Relaxed structures from a DFT study of an adatom of H on the S face on free-standing monolayer MoSSe (Janus 2H)

They can include metastable forms and reference structures, such as a clean host or a free molecule. Learned potentials proposed many of the starting structures, and made any amorphous part.

A slab (HMo36S36Se36, net moment 1 μB), relaxed in rev-vdW-DF2:
109
Lattice="19.416 0 0 -9.708 16.8147 0 0 0 19" pbc="T T F"
Se 3.25 1.865 7.281
Se 6.479 1.866 7.289
Se 9.711 1.867 7.293
Se 12.947 1.868 7.302
Se 16.187 1.87 7.326
Se -1.618 4.655 7.33
Se 1.622 4.684 7.281
Se 4.857 4.673 7.287
Se 8.095 4.672 7.289
Se 11.331 4.671 7.297
Se 14.567 4.669 7.312
Se -3.235 7.465 7.312
Se -0.004 7.464 7.308
Se 3.237 7.481 7.289
Se 6.475 7.477 7.289
Se 9.712 7.475 7.295
Se 12.947 7.473 7.303
Se -4.855 10.275 7.306
Se -1.621 10.272 7.304
Se 1.614 10.274 7.296
Se 4.854 10.279 7.293
Se 8.093 10.28 7.297
Se 11.327 10.279 7.303
Se -6.478 13.083 7.312
Se -3.241 13.077 7.304
Se -0.004 13.076 7.298
Se 3.234 13.078 7.297
Se 6.473 13.08 7.302
Se 9.709 13.083 7.312
Se -8.103 15.889 7.33
Se -4.864 15.881 7.307
Se -1.621 15.878 7.296
Se 1.617 15.879 7.297
Se 4.855 15.881 7.304
Se 8.095 15.885 7.326
Se -0.007 1.864 7.361
Mo 3.234 0.01 9.019
Mo 6.473 0.002 9.003
Mo 9.706 -0.001 9.001
Mo 1.66 2.827 8.969
Mo 4.865 2.803 8.993
Mo 8.093 2.803 8.997
Mo 11.323 2.802 9.004
Mo 14.552 2.801 9.02
Mo 0.008 5.598 9.02
Mo 3.242 5.615 8.994
Mo 6.476 5.607 8.994
Mo 9.709 5.605 9
Mo 12.943 5.605 9.011
Mo 16.178 5.602 9.026
Mo -4.854 8.407 9.013
Mo -1.617 8.407 9.014
Mo 1.621 8.407 9.004
Mo 4.856 8.409 8.997
Mo 8.091 8.408 9
Mo 11.326 8.407 9.007
Mo -6.473 11.21 9.013
Mo -3.236 11.21 9.011
Mo -0.001 11.209 9.006
Mo 3.234 11.209 9.001
Mo 6.47 11.208 9.004
Mo 9.707 11.209 9.011
Mo -4.854 14.013 9.014
Mo -1.619 14.012 9.006
Mo 1.615 14.011 9.003
Mo 4.85 14.01 9.008
Mo 8.084 14.004 9.019
Mo 11.323 14.012 9.026
Mo 3.231 16.812 9.008
Mo 6.46 16.808 9.024
Mo 17.781 2.792 9.062
Mo 9.691 16.805 9.062
S 3.246 1.885 10.535
S 6.477 1.872 10.533
S 9.704 1.868 10.535
S 12.929 1.864 10.544
S 1.637 4.671 10.536
S 4.86 4.674 10.524
S 8.09 4.672 10.53
S 11.32 4.67 10.538
S 0.008 7.474 10.544
S 3.242 7.476 10.533
S 6.473 7.472 10.531
S 9.705 7.472 10.536
S 12.94 7.473 10.544
S -4.854 10.276 10.546
S -1.616 10.277 10.545
S 1.619 10.275 10.537
S 4.852 10.273 10.535
S 8.086 10.271 10.538
S 11.324 10.272 10.544
S -3.234 13.079 10.545
S -0.001 13.078 10.539
S 3.231 13.074 10.538
S 6.461 13.067 10.544
S -4.849 15.886 10.544
S -1.618 15.882 10.537
S 1.612 15.878 10.538
S 4.839 15.872 10.549
S 16.146 1.858 10.565
S -1.615 4.686 10.564
S 14.552 4.671 10.554
S -3.237 7.478 10.551
S -6.469 13.075 10.55
S 9.704 13.069 10.553
S -8.075 15.875 10.564
S 8.065 15.857 10.565
S -0.118 1.799 10.709
H 18.446 1.303 11.719

A slab (HMo81S81Se81, net moment 1 μB), relaxed in r2SCAN+rVV10:
244
Lattice="29.1328 0 0 -14.5664 25.2298 0 0 0 19" pbc="T T F"
Se 3.258 1.857 7.297
Se 6.484 1.864 7.306
Se 9.716 1.866 7.305
Se 12.95 1.867 7.306
Se 16.186 1.869 7.309
Se 19.422 1.869 7.315
Se 22.66 1.87 7.329
Se 1.619 4.696 7.297
Se 4.858 4.674 7.303
Se 8.097 4.672 7.301
Se 11.333 4.672 7.303
Se 14.569 4.672 7.307
Se 17.806 4.673 7.313
Se 21.044 4.673 7.324
Se 24.281 4.67 7.34
Se -3.236 7.467 7.337
Se -0.006 7.469 7.331
Se 3.238 7.487 7.306
Se 6.476 7.479 7.301
Se 9.714 7.477 7.302
Se 12.951 7.477 7.305
Se 16.188 7.476 7.311
Se 19.425 7.476 7.318
Se 22.661 7.473 7.328
Se -4.855 10.275 7.326
Se -1.62 10.274 7.325
Se 1.615 10.279 7.315
Se 4.855 10.284 7.306
Se 8.094 10.282 7.303
Se 11.332 10.281 7.305
Se 14.569 10.28 7.31
Se 17.806 10.28 7.315
Se 21.042 10.278 7.321
Se -6.474 13.081 7.321
Se -3.238 13.079 7.321
Se -0.003 13.081 7.316
Se 3.235 13.083 7.309
Se 6.474 13.085 7.306
Se 9.712 13.084 7.307
Se 12.95 13.084 7.311
Se 16.187 13.084 7.315
Se 19.423 13.083 7.319
Se -8.094 15.886 7.321
Se -4.857 15.884 7.319
Se -1.621 15.884 7.315
Se 1.616 15.885 7.311
Se 4.854 15.886 7.308
Se 8.093 15.886 7.309
Se 11.331 15.887 7.313
Se 14.568 15.888 7.318
Se 17.804 15.887 7.321
Se -9.714 18.691 7.326
Se -6.477 18.689 7.32
Se -3.24 18.687 7.315
Se -0.002 18.687 7.311
Se 3.235 18.688 7.309
Se 6.473 18.689 7.311
Se 9.712 18.689 7.315
Se 12.95 18.691 7.324
Se 16.184 18.692 7.328
Se -11.336 21.497 7.337
Se -8.097 21.492 7.325
Se -4.858 21.49 7.316
Se -1.62 21.49 7.311
Se 1.617 21.491 7.309
Se 4.855 21.492 7.311
Se 8.093 21.492 7.318
Se 11.331 21.493 7.329
Se 14.567 21.496 7.34
Se -9.719 24.294 7.331
Se -6.475 24.292 7.314
Se -3.237 24.293 7.309
Se 0 24.294 7.308
Se 3.237 24.295 7.311
Se 6.474 24.296 7.318
Se 9.712 24.296 7.331
Se -0.006 1.865 7.401
Se 25.902 1.872 7.357
Se -1.62 4.656 7.361
Se -12.963 24.302 7.361
Se 12.953 24.299 7.357
Mo 3.238 0.004 9.03
Mo 6.479 0.002 9.006
Mo 9.714 0 9
Mo 12.949 0 8.998
Mo 16.183 -0.001 8.999
Mo 19.418 -0.001 9.005
Mo 1.676 2.837 8.964
Mo 4.87 2.802 8.993
Mo 8.1 2.804 8.995
Mo 11.333 2.803 8.995
Mo 14.567 2.803 8.997
Mo 17.801 2.803 9.002
Mo 21.034 2.802 9.012
Mo 24.264 2.803 9.032
Mo -3.24 5.606 9.038
Mo 0.004 5.605 9.03
Mo 3.243 5.62 8.993
Mo 6.48 5.61 8.99
Mo 9.714 5.608 8.992
Mo 12.949 5.607 8.995
Mo 16.184 5.607 9
Mo 19.42 5.607 9.008
Mo 22.656 5.607 9.022
Mo -4.857 8.41 9.021
Mo -1.618 8.412 9.021
Mo 1.623 8.413 9.007
Mo 4.86 8.416 8.995
Mo 8.095 8.412 8.992
Mo 11.331 8.411 8.994
Mo 14.567 8.41 8.998
Mo 17.803 8.41 9.005
Mo 21.039 8.41 9.013
Mo -6.474 11.213 9.013
Mo -3.237 11.213 9.014
Mo 0.001 11.214 9.009
Mo 3.238 11.216 9
Mo 6.476 11.216 8.995
Mo 9.712 11.214 8.995
Mo 12.948 11.213 8.998
Mo 16.185 11.213 9.003
Mo 19.421 11.213 9.009
Mo -8.093 14.016 9.011
Mo -4.856 14.016 9.01
Mo -1.619 14.017 9.008
Mo 1.619 14.017 9.002
Mo 4.856 14.017 8.998
Mo 8.092 14.017 8.997
Mo 11.329 14.016 9
Mo 14.566 14.016 9.005
Mo 17.803 14.016 9.009
Mo -9.711 16.82 9.013
Mo -6.474 16.82 9.01
Mo -3.237 16.82 9.007
Mo 0 16.82 9.003
Mo 3.236 16.82 9
Mo 6.473 16.819 8.999
Mo 9.709 16.818 9.003
Mo 12.947 16.818 9.008
Mo 16.184 16.819 9.013
Mo -11.33 19.622 9.021
Mo -8.092 19.623 9.014
Mo -4.855 19.623 9.007
Mo -1.619 19.623 9.003
Mo 1.617 19.622 9
Mo 4.853 19.622 9
Mo 8.089 19.62 9.005
Mo 11.326 19.618 9.013
Mo 14.565 19.62 9.022
Mo -12.95 22.424 9.038
Mo -9.709 22.426 9.021
Mo -6.473 22.426 9.009
Mo -3.236 22.426 9.002
Mo -0.001 22.426 9
Mo 3.235 22.425 9
Mo 6.47 22.424 9.006
Mo 9.705 22.422 9.016
Mo 12.941 22.415 9.032
Mo 8.086 25.227 9.016
Mo 11.316 25.222 9.037
Mo 27.492 2.797 9.079
Mo 14.55 25.214 9.079
S 3.251 1.885 10.526
S 6.485 1.875 10.522
S 9.716 1.871 10.519
S 12.948 1.869 10.52
S 16.181 1.868 10.523
S 19.412 1.866 10.53
S 22.639 1.864 10.543
S 1.64 4.676 10.526
S 4.864 4.677 10.511
S 8.097 4.675 10.515
S 11.33 4.673 10.517
S 14.564 4.672 10.52
S 17.798 4.671 10.526
S 21.031 4.671 10.537
S -3.238 7.484 10.549
S 0.009 7.483 10.54
S 3.248 7.482 10.523
S 6.479 7.477 10.515
S 9.712 7.476 10.515
S 12.947 7.475 10.518
S 16.182 7.475 10.524
S 19.417 7.476 10.531
S 22.653 7.478 10.541
S -4.856 10.282 10.539
S -1.615 10.284 10.538
S 1.624 10.283 10.528
S 4.86 10.282 10.52
S 8.094 10.279 10.517
S 11.329 10.278 10.518
S 14.564 10.277 10.523
S 17.801 10.278 10.528
S 21.038 10.28 10.534
S -6.474 13.083 10.534
S -3.236 13.085 10.534
S 0.003 13.085 10.529
S 3.239 13.084 10.523
S 6.475 13.082 10.52
S 9.71 13.08 10.52
S 12.946 13.079 10.524
S 16.183 13.08 10.528
S 19.421 13.081 10.532
S -8.092 15.885 10.534
S -4.854 15.886 10.532
S -1.617 15.887 10.529
S 1.619 15.886 10.524
S 4.855 15.885 10.522
S 8.09 15.882 10.523
S 11.326 15.881 10.527
S 14.564 15.881 10.531
S 17.803 15.882 10.534
S -9.708 18.686 10.539
S -6.471 18.689 10.534
S -3.235 18.689 10.529
S 0.001 18.689 10.525
S 3.235 18.688 10.523
S 6.47 18.685 10.524
S 9.704 18.682 10.53
S 12.942 18.681 10.537
S 16.185 18.682 10.541
S -11.323 21.487 10.549
S -8.086 21.492 10.538
S -4.852 21.493 10.529
S -1.617 21.492 10.524
S 1.617 21.491 10.523
S 4.85 21.489 10.525
S 8.083 21.485 10.532
S 11.315 21.477 10.543
S -9.699 24.3 10.54
S -6.468 24.298 10.528
S -3.234 24.297 10.523
S -0.001 24.295 10.522
S 3.232 24.293 10.524
S 6.463 24.29 10.532
S 9.692 24.284 10.547
S 25.856 1.86 10.567
S -1.616 4.692 10.566
S 24.265 4.675 10.554
S 14.562 21.48 10.554
S -12.929 24.288 10.566
S 12.92 24.265 10.567
S -0.121 1.799 10.728
H 28.158 1.306 11.703

A slab (HMo36S36Se36, charge -1), relaxed in rev-vdW-DF2:
109
Lattice="19.416 0 0 -9.708 16.8147 0 0 0 19" pbc="T T F"
Se 3.257 1.861 7.268
Se 6.484 1.864 7.301
Se 9.714 1.866 7.318
Se 12.951 1.866 7.331
Se 1.622 4.694 7.267
Se 4.861 4.675 7.293
Se 8.099 4.672 7.31
Se 11.335 4.67 7.329
Se 14.572 4.664 7.343
Se -3.23 7.457 7.341
Se -0.007 7.467 7.321
Se 3.237 7.486 7.301
Se 6.477 7.48 7.31
Se 9.714 7.476 7.324
Se 12.95 7.471 7.334
Se -4.855 10.275 7.335
Se -1.622 10.273 7.328
Se 1.614 10.278 7.317
Se 4.855 10.282 7.318
Se 8.094 10.284 7.328
Se 11.328 10.282 7.334
Se -6.483 13.091 7.341
Se -3.24 13.076 7.328
Se -0.002 13.077 7.322
Se 3.236 13.081 7.324
Se 6.473 13.085 7.331
Se 9.707 13.09 7.342
Se -4.864 15.878 7.321
Se -1.618 15.876 7.317
Se 1.62 15.879 7.324
Se 4.858 15.883 7.335
Se -0.027 1.853 7.351
Se 16.2 1.871 7.369
Se -1.615 4.646 7.352
Se -8.11 15.896 7.351
Se 8.102 15.897 7.368
Mo 1.647 2.82 8.919
Mo 3.241 0.026 9.023
Mo 6.473 0.001 9.018
Mo 4.861 2.801 8.993
Mo 8.09 2.801 9.016
Mo 11.324 2.798 9.032
Mo 0.025 5.597 9.023
Mo 3.238 5.612 8.993
Mo 6.475 5.607 9.008
Mo 9.709 5.604 9.026
Mo 12.947 5.603 9.041
Mo -4.85 8.406 9.042
Mo -1.613 8.409 9.036
Mo 1.619 8.409 9.018
Mo 4.853 8.408 9.016
Mo 8.09 8.409 9.026
Mo 11.328 8.408 9.036
Mo -6.472 11.214 9.041
Mo -3.234 11.211 9.037
Mo -0.001 11.21 9.028
Mo 3.233 11.209 9.025
Mo 6.467 11.21 9.032
Mo 9.708 11.213 9.041
Mo -4.85 14.016 9.036
Mo -1.618 14.012 9.028
Mo 1.614 14.01 9.029
Mo 4.848 14.01 9.038
Mo 8.081 14.003 9.05
Mo -0.003 16.812 9.025
Mo 3.231 16.811 9.038
Mo 19.393 0.032 9.109
Mo 14.549 2.799 9.051
Mo 17.815 2.766 9.11
Mo 16.182 5.594 9.055
Mo 11.318 14.019 9.054
Mo 6.455 16.805 9.061
S 3.211 1.901 10.529
S 6.464 1.872 10.545
S 1.634 4.633 10.53
S 4.85 4.669 10.525
S 3.235 7.464 10.545
S 9.699 1.866 10.558
S 12.927 1.861 10.578
S 16.15 1.855 10.6
S -1.592 4.684 10.582
S 8.083 4.669 10.55
S 11.32 4.668 10.565
S 14.557 4.667 10.585
S -3.228 7.474 10.575
S 0.015 7.466 10.557
S 6.467 7.468 10.55
S 9.704 7.471 10.562
S 12.944 7.474 10.572
S -4.851 10.278 10.572
S -1.613 10.278 10.569
S 1.618 10.271 10.558
S 4.848 10.269 10.558
S 8.085 10.272 10.564
S 11.326 10.276 10.572
S -6.468 13.085 10.574
S -3.232 13.082 10.569
S -0.002 13.077 10.563
S 3.228 13.072 10.564
S 6.458 13.067 10.577
S 9.703 13.076 10.584
S -8.066 15.896 10.581
S -4.853 15.897 10.557
S -1.623 15.883 10.557
S 1.608 15.877 10.564
S 4.834 15.869 10.583
S 8.063 15.861 10.599
S -0.186 1.76 10.846
H 18.257 1.197 11.733

A slab (HMo81S81Se81, charge -1), relaxed in r2SCAN+rVV10:
244
Lattice="29.1328 0 0 -14.5664 25.2298 0 0 0 19" pbc="T T F"
Se 3.263 1.858 7.279
Se 6.486 1.863 7.313
Se 9.716 1.865 7.325
Se 12.95 1.867 7.329
Se 16.187 1.868 7.333
Se 19.424 1.867 7.34
Se 1.622 4.7 7.279
Se 4.861 4.675 7.304
Se 8.098 4.671 7.318
Se 11.333 4.671 7.326
Se 14.57 4.672 7.333
Se 17.809 4.672 7.339
Se 21.048 4.67 7.35
Se -0.006 7.469 7.336
Se 3.238 7.489 7.312
Se 6.476 7.481 7.318
Se 9.714 7.477 7.326
Se 12.952 7.477 7.332
Se 16.19 7.476 7.339
Se 19.429 7.474 7.346
Se -4.851 10.271 7.349
Se -1.62 10.274 7.343
Se 1.615 10.282 7.329
Se 4.855 10.285 7.324
Se 8.094 10.283 7.326
Se 11.332 10.281 7.332
Se 14.571 10.281 7.338
Se 17.808 10.28 7.344
Se 21.045 10.276 7.348
Se -6.473 13.08 7.347
Se -3.238 13.079 7.343
Se -0.003 13.082 7.335
Se 3.234 13.085 7.329
Se 6.474 13.085 7.329
Se 9.713 13.086 7.333
Se 12.951 13.086 7.339
Se 16.188 13.086 7.344
Se 19.424 13.084 7.347
Se -8.094 15.888 7.347
Se -4.858 15.884 7.343
Se -1.622 15.884 7.337
Se 1.615 15.886 7.331
Se 4.853 15.887 7.33
Se 8.092 15.887 7.333
Se 11.332 15.89 7.34
Se 14.568 15.892 7.346
Se 17.804 15.891 7.349
Se -6.478 18.69 7.344
Se -3.24 18.687 7.337
Se -0.003 18.687 7.332
Se 3.234 18.688 7.331
Se 6.472 18.689 7.334
Se 9.71 18.691 7.341
Se -8.097 21.493 7.344
Se -4.857 21.489 7.336
Se -1.62 21.489 7.332
Se 1.617 21.49 7.331
Se 4.853 21.491 7.334
Se 8.091 21.492 7.343
Se -9.72 24.293 7.338
Se -6.473 24.29 7.33
Se -3.236 24.292 7.329
Se 0 24.293 7.33
Se 3.236 24.293 7.334
Se 6.474 24.294 7.343
Se -0.028 1.853 7.379
Se 22.662 1.865 7.351
Se 25.914 1.869 7.391
Se -1.615 4.644 7.375
Se 24.288 4.663 7.362
Se -3.229 7.456 7.358
Se 22.667 7.469 7.353
Se -9.716 18.697 7.351
Se 12.95 18.697 7.351
Se 16.183 18.699 7.354
Se -11.342 21.509 7.36
Se 11.328 21.497 7.352
Se 14.564 21.505 7.363
Se -12.971 24.313 7.375
Se 9.712 24.296 7.355
Se 12.958 24.311 7.391
Mo 1.657 2.826 8.909
Mo 3.246 0.026 9.025
Mo 6.479 0.001 9.016
Mo 9.714 -0.002 9.018
Mo 12.948 -0.002 9.019
Mo 4.864 2.802 8.989
Mo 8.096 2.802 9.009
Mo 11.332 2.802 9.016
Mo 14.566 2.801 9.021
Mo 17.801 2.8 9.027
Mo 21.036 2.797 9.037
Mo 0.027 5.601 9.024
Mo 3.24 5.615 8.989
Mo 6.478 5.609 9.001
Mo 9.713 5.606 9.013
Mo 12.949 5.606 9.02
Mo 16.186 5.605 9.026
Mo 19.423 5.604 9.034
Mo 22.662 5.603 9.045
Mo -4.849 8.406 9.042
Mo -1.611 8.411 9.036
Mo 1.622 8.413 9.015
Mo 4.856 8.414 9.009
Mo 8.093 8.412 9.013
Mo 11.33 8.41 9.019
Mo 14.568 8.41 9.026
Mo 17.806 8.409 9.032
Mo 21.044 8.408 9.038
Mo -6.47 11.212 9.037
Mo -3.233 11.213 9.035
Mo 0.002 11.216 9.026
Mo 3.237 11.217 9.017
Mo 6.474 11.216 9.016
Mo 9.711 11.215 9.02
Mo 12.949 11.214 9.026
Mo 16.187 11.214 9.032
Mo 19.425 11.213 9.036
Mo -8.091 14.018 9.036
Mo -4.854 14.017 9.034
Mo -1.618 14.018 9.028
Mo 1.618 14.018 9.022
Mo 4.854 14.018 9.019
Mo 8.091 14.017 9.021
Mo 11.329 14.018 9.027
Mo 14.567 14.019 9.033
Mo 17.805 14.019 9.036
Mo -9.71 16.824 9.038
Mo -6.473 16.821 9.035
Mo -3.237 16.82 9.029
Mo -0.001 16.82 9.024
Mo 3.234 16.82 9.021
Mo 6.47 16.819 9.022
Mo 9.707 16.819 9.028
Mo 12.946 16.822 9.035
Mo 16.185 16.824 9.039
Mo -11.33 19.631 9.044
Mo -8.091 19.627 9.037
Mo -4.854 19.623 9.029
Mo -1.619 19.622 9.024
Mo 1.616 19.622 9.022
Mo 4.851 19.621 9.023
Mo 8.086 19.62 9.029
Mo 11.322 19.622 9.038
Mo 14.565 19.628 9.046
Mo -9.707 22.432 9.038
Mo -6.471 22.427 9.027
Mo -3.236 22.425 9.022
Mo -0.001 22.424 9.021
Mo 3.233 22.423 9.023
Mo 6.466 22.422 9.03
Mo 9.701 22.422 9.041
Mo 1.616 25.227 9.022
Mo 4.849 25.226 9.029
Mo 8.083 25.223 9.041
Mo 29.107 0.028 9.119
Mo 24.261 2.799 9.054
Mo 27.526 2.767 9.118
Mo 25.899 5.596 9.058
Mo 12.936 22.414 9.055
Mo 16.177 22.434 9.059
Mo 11.308 25.217 9.065
S 3.214 1.905 10.516
S 6.47 1.874 10.53
S 9.71 1.869 10.537
S 12.946 1.867 10.542
S 16.181 1.865 10.546
S 1.638 4.634 10.516
S 4.854 4.672 10.51
S 8.089 4.672 10.531
S 11.327 4.671 10.539
S 14.564 4.67 10.545
S 0.019 7.471 10.546
S 3.24 7.47 10.529
S 6.472 7.473 10.531
S 9.708 7.474 10.537
S 12.946 7.474 10.544
S 1.624 10.278 10.542
S 4.855 10.278 10.537
S 8.09 10.278 10.539
S 11.327 10.278 10.544
S 14.565 10.278 10.55
S 0.004 13.084 10.548
S 3.237 13.083 10.542
S 6.471 13.082 10.542
S 9.708 13.081 10.545
S 1.618 15.886 10.545
S 4.852 15.884 10.544
S 8.087 15.883 10.546
S 0 18.688 10.546
S 3.233 18.687 10.545
S 6.466 18.684 10.548
S -4.852 21.494 10.549
S -1.618 21.492 10.546
S 1.615 21.489 10.545
S 4.847 21.487 10.549
S -9.706 24.314 10.547
S -6.472 24.3 10.543
S -3.236 24.295 10.543
S -0.003 24.293 10.544
S 3.23 24.291 10.548
S 19.413 1.863 10.554
S 22.64 1.86 10.57
S 25.859 1.854 10.592
S -1.591 4.688 10.574
S 17.8 4.669 10.552
S 21.037 4.667 10.56
S 24.274 4.668 10.577
S -3.227 7.476 10.566
S 16.184 7.473 10.55
S 19.422 7.473 10.557
S 22.662 7.475 10.564
S -4.85 10.278 10.56
S -1.61 10.282 10.556
S 17.804 10.278 10.555
S 21.043 10.278 10.559
S -6.471 13.083 10.558
S -3.233 13.084 10.555
S 12.946 13.082 10.551
S 16.185 13.083 10.556
S 19.423 13.083 10.559
S -8.09 15.888 10.559
S -4.852 15.887 10.555
S -1.616 15.887 10.55
S 11.325 15.884 10.552
S 14.564 15.886 10.558
S 17.804 15.888 10.56
S -9.708 18.694 10.562
S -6.47 18.691 10.556
S -3.234 18.69 10.55
S 9.701 18.684 10.554
S 12.942 18.688 10.561
S 16.185 18.692 10.565
S -11.324 21.501 10.567
S -8.086 21.498 10.558
S 8.079 21.484 10.556
S 11.312 21.48 10.57
S 14.561 21.491 10.578
S -12.921 24.312 10.575
S 6.46 24.288 10.556
S 9.686 24.281 10.575
S 12.916 24.27 10.592
S -0.19 1.759 10.851
H 27.985 1.211 11.721
